Relaxed structures: R-3m CdCN2(11-20) on P63mc ZnO(11-20)

2 cells of CdCN2(11-20) on 2 of ZnO(11-20), with [1-10-1] along [0001]; the film is strained by +1.3% and −3.4% in the plane and +1.6% along its normal. The learned potential PET-MAD placed the film on the substrate, for up to three pairs of terminations. DFT then relaxed up to 6 Å on each side of the interface, with the rest of the substrate held and the rest of the film rigid, and the same atoms of each slab alone.

The interface (22 C, 22 Cd, 44 N, 56 O and 56 Zn atoms), relaxed in r2SCAN+rVV10:
200
Lattice="5.2019 0 0 0 11.1961 0 0 0 53.76" pbc="T T F"
O 3.242 0.98 6.573
O 0.642 4.628 6.575
O 3.242 6.578 6.573
O 0.642 10.227 6.575
Zn 5.065 0.711 6.819
Zn 2.465 4.895 6.821
Zn 5.065 6.309 6.819
Zn 2.465 10.493 6.821
Zn 2.601 1.911 8.144
Zn 0 3.692 8.142
Zn 2.601 7.509 8.144
Zn 0 9.29 8.142
O 0.631 1.843 8.195
O 3.232 3.761 8.194
O 0.631 7.442 8.195
O 3.232 9.359 8.194
O 3.218 0.95 9.791
Zn 5.193 0.916 9.825
O 0.618 4.651 9.792
Zn 2.592 4.683 9.826
O 3.218 6.548 9.791
Zn 5.193 6.514 9.825
O 0.618 10.249 9.792
Zn 2.592 10.281 9.826
O 0.627 1.866 11.414
Zn 2.603 1.866 11.414
Zn 0.002 3.732 11.414
O 3.228 3.732 11.414
O 0.627 7.464 11.414
Zn 2.603 7.464 11.414
Zn 0.002 9.33 11.414
O 3.228 9.33 11.414
Zn 0.002 0.933 13.03
O 3.228 0.933 13.03
O 0.627 4.665 13.03
Zn 2.603 4.665 13.03
Zn 0.002 6.531 13.03
O 3.228 6.531 13.03
O 0.627 10.263 13.03
Zn 2.603 10.263 13.03
O 0.627 1.866 14.646
Zn 2.603 1.866 14.646
Zn 0.002 3.732 14.646
O 3.228 3.732 14.646
O 0.627 7.464 14.646
Zn 2.603 7.464 14.646
Zn 0.002 9.33 14.646
O 3.228 9.33 14.646
Zn 0.002 0.933 16.262
O 3.228 0.933 16.262
O 0.627 4.665 16.262
Zn 2.603 4.665 16.262
Zn 0.002 6.531 16.262
O 3.228 6.531 16.262
O 0.627 10.263 16.262
Zn 2.603 10.263 16.262
O 0.627 1.866 17.878
Zn 2.603 1.866 17.878
Zn 0.002 3.732 17.878
O 3.228 3.732 17.878
O 0.627 7.464 17.878
Zn 2.603 7.464 17.878
Zn 0.002 9.33 17.878
O 3.228 9.33 17.878
Zn 0.002 0.933 19.494
O 3.228 0.933 19.494
O 0.627 4.665 19.494
Zn 2.603 4.665 19.494
Zn 0.002 6.531 19.494
O 3.228 6.531 19.494
O 0.627 10.263 19.494
Zn 2.603 10.263 19.494
O 0.627 1.866 21.11
Zn 2.603 1.866 21.11
Zn 0.002 3.732 21.11
O 3.228 3.732 21.11
O 0.627 7.464 21.11
Zn 2.603 7.464 21.11
Zn 0.002 9.33 21.11
O 3.228 9.33 21.11
O 3.243 0.924 22.704
Zn 0.012 0.954 22.736
Zn 2.602 4.646 22.74
O 0.625 4.674 22.733
O 3.226 6.508 22.717
Zn 5.2 6.536 22.728
O 0.638 10.288 22.694
Zn 2.607 10.263 22.71
O 0.648 1.946 24.31
Zn 2.614 1.88 24.285
O 3.235 9.241 24.261
Zn 5.197 9.316 24.255
O 3.221 3.741 24.385
Zn 5.199 3.801 24.377
Zn 2.589 7.384 24.353
O 0.611 7.452 24.373
O 3.307 0.806 25.796
O 0.659 10.406 25.777
Zn 2.59 10.152 25.87
Zn 0.047 1.085 25.969
O 0.592 4.708 26.035
O 3.19 6.436 25.981
Zn 5.156 6.562 26.017
Zn 2.566 4.566 26.069
Zn 5.043 9.553 27.239
Zn 2.562 1.549 27.355
O 3.183 9.231 27.448
Zn 2.564 7.45 27.532
O 0.58 7.71 27.506
O 0.698 1.966 27.577
O 3.208 3.477 27.586
Zn 5.128 3.746 27.626
C 4.077 0.009 29.241
N 3.041 0.665 29.225
C 1.548 5.576 29.226
N 2.601 6.202 29.185
N 5.115 10.538 29.236
N 0.506 4.911 29.278
Cd 2.272 3.004 29.489
Cd 0.139 8.197 29.515
Cd 1.45 11.159 30.849
Cd 4.072 5.534 30.931
C 5.053 2.714 31.093
N 3.936 3.211 31.053
C 2.804 8.355 31.105
N 1.669 8.797 31.085
N 0.986 2.256 31.156
N 3.942 7.901 31.162
N 2.854 0.371 32.761
N 2.57 5.122 32.797
C 1.421 5.548 32.796
N 0.269 5.975 32.786
N 5.159 10.716 32.81
C 4.009 11.141 32.791
Cd 2.634 2.723 32.857
Cd 0.153 8.373 32.879
N 1.269 2.33 34.61
C 0.114 2.741 34.607
N 4.159 3.15 34.605
Cd 4.014 5.539 34.607
N 3.87 7.928 34.61
C 2.715 8.339 34.607
N 1.558 8.748 34.605
Cd 1.413 11.137 34.607
N 2.859 0.351 36.4
Cd 2.714 2.74 36.402
N 2.569 5.129 36.404
C 1.414 5.54 36.401
N 0.258 5.949 36.4
Cd 0.113 8.338 36.402
N 5.17 10.727 36.404
C 4.015 11.138 36.401
N 1.269 2.33 38.198
C 0.114 2.741 38.196
N 4.159 3.15 38.194
Cd 4.014 5.539 38.196
N 3.87 7.928 38.198
C 2.715 8.339 38.196
N 1.558 8.748 38.194
Cd 1.413 11.137 38.196
N 2.859 0.351 39.988
Cd 2.714 2.74 39.99
N 2.569 5.129 39.993
C 1.414 5.54 39.99
N 0.258 5.949 39.988
Cd 0.113 8.338 39.99
N 5.17 10.727 39.993
C 4.015 11.138 39.99
N 1.269 2.33 41.787
C 0.114 2.741 41.784
N 4.159 3.15 41.782
Cd 4.014 5.539 41.785
N 3.87 7.928 41.787
C 2.715 8.339 41.784
N 1.558 8.748 41.782
Cd 1.413 11.137 41.785
Cd 2.718 2.738 43.533
Cd 0.117 8.336 43.533
N 2.879 0.391 43.574
N 2.558 5.088 43.591
C 1.419 5.539 43.575
N 0.278 5.989 43.574
N 5.159 10.686 43.591
C 4.02 11.137 43.575
N 1.225 2.197 45.289
C 0.129 2.734 45.284
N 4.235 3.271 45.26
N 3.826 7.795 45.289
C 2.73 8.332 45.284
N 1.634 8.869 45.26
Cd 4.033 5.532 45.482
Cd 1.432 11.13 45.482
Cd 2.741 2.73 46.942
Cd 0.14 8.328 46.942
N 3.022 0.601 47.144
N 0.421 6.199 47.144
N 2.475 4.854 47.18
C 1.448 5.527 47.171
N 5.076 10.452 47.18
C 4.049 11.125 47.171

The strained slab of R-3m CdCN2(11-20) alone (22 C, 22 Cd and 44 N atoms), relaxed in r2SCAN+rVV10:
88
Lattice="5.2019 0 0 0 11.1961 0 0 0 32" pbc="T T F"
C 1.436 5.538 7.043
C 4.037 11.136 7.043
N 3.011 0.614 7.065
N 2.462 4.864 7.057
N 0.41 6.212 7.065
N 5.062 10.462 7.057
Cd 2.734 2.739 7.205
Cd 0.133 8.337 7.205
Cd 4.031 5.539 8.744
Cd 1.43 11.137 8.744
N 1.244 2.24 8.89
C 0.128 2.74 8.895
N 4.215 3.241 8.898
N 3.845 7.838 8.89
C 2.729 8.338 8.895
N 1.614 8.839 8.898
N 2.878 0.383 10.615
N 2.569 5.102 10.61
C 1.423 5.542 10.618
N 0.277 5.981 10.615
N 5.17 10.7 10.61
C 4.024 11.14 10.618
Cd 2.723 2.742 10.655
Cd 0.122 8.34 10.655
N 1.276 2.334 12.413
C 0.121 2.744 12.411
N 4.166 3.154 12.409
Cd 4.021 5.542 12.411
N 3.877 7.932 12.413
C 2.722 8.342 12.411
N 1.565 8.752 12.409
Cd 1.42 11.14 12.411
N 2.866 0.354 14.203
Cd 2.72 2.743 14.205
N 2.576 5.133 14.208
C 1.421 5.543 14.205
N 0.265 5.953 14.203
Cd 0.119 8.341 14.205
N 5.177 10.731 14.208
C 4.022 11.141 14.205
N 1.276 2.334 16.002
C 0.121 2.744 15.999
N 4.166 3.154 15.997
Cd 4.021 5.542 15.999
N 3.877 7.932 16.002
C 2.722 8.342 15.999
N 1.565 8.752 15.997
Cd 1.42 11.14 15.999
N 2.866 0.354 17.791
Cd 2.72 2.743 17.794
N 2.576 5.133 17.796
C 1.421 5.543 17.794
N 0.265 5.953 17.791
Cd 0.119 8.341 17.794
N 5.177 10.731 17.796
C 4.022 11.141 17.794
N 1.276 2.334 19.59
C 0.121 2.744 19.588
N 4.166 3.154 19.586
Cd 4.021 5.542 19.588
N 3.877 7.932 19.59
C 2.722 8.342 19.588
N 1.565 8.752 19.586
Cd 1.42 11.14 19.588
Cd 2.725 2.741 21.337
Cd 0.124 8.339 21.337
N 2.886 0.395 21.377
N 2.565 5.091 21.394
C 1.426 5.543 21.378
N 0.285 5.993 21.377
N 5.166 10.689 21.394
C 4.027 11.141 21.378
N 1.232 2.2 23.093
C 0.136 2.737 23.087
N 4.242 3.274 23.063
N 3.833 7.798 23.093
C 2.737 8.336 23.087
N 1.641 8.872 23.063
Cd 4.04 5.535 23.286
Cd 1.439 11.133 23.286
Cd 2.747 2.733 24.745
Cd 0.146 8.332 24.745
N 3.029 0.604 24.948
N 0.428 6.202 24.948
N 2.482 4.858 24.983
C 1.455 5.531 24.974
N 5.083 10.456 24.983
C 4.056 11.129 24.974
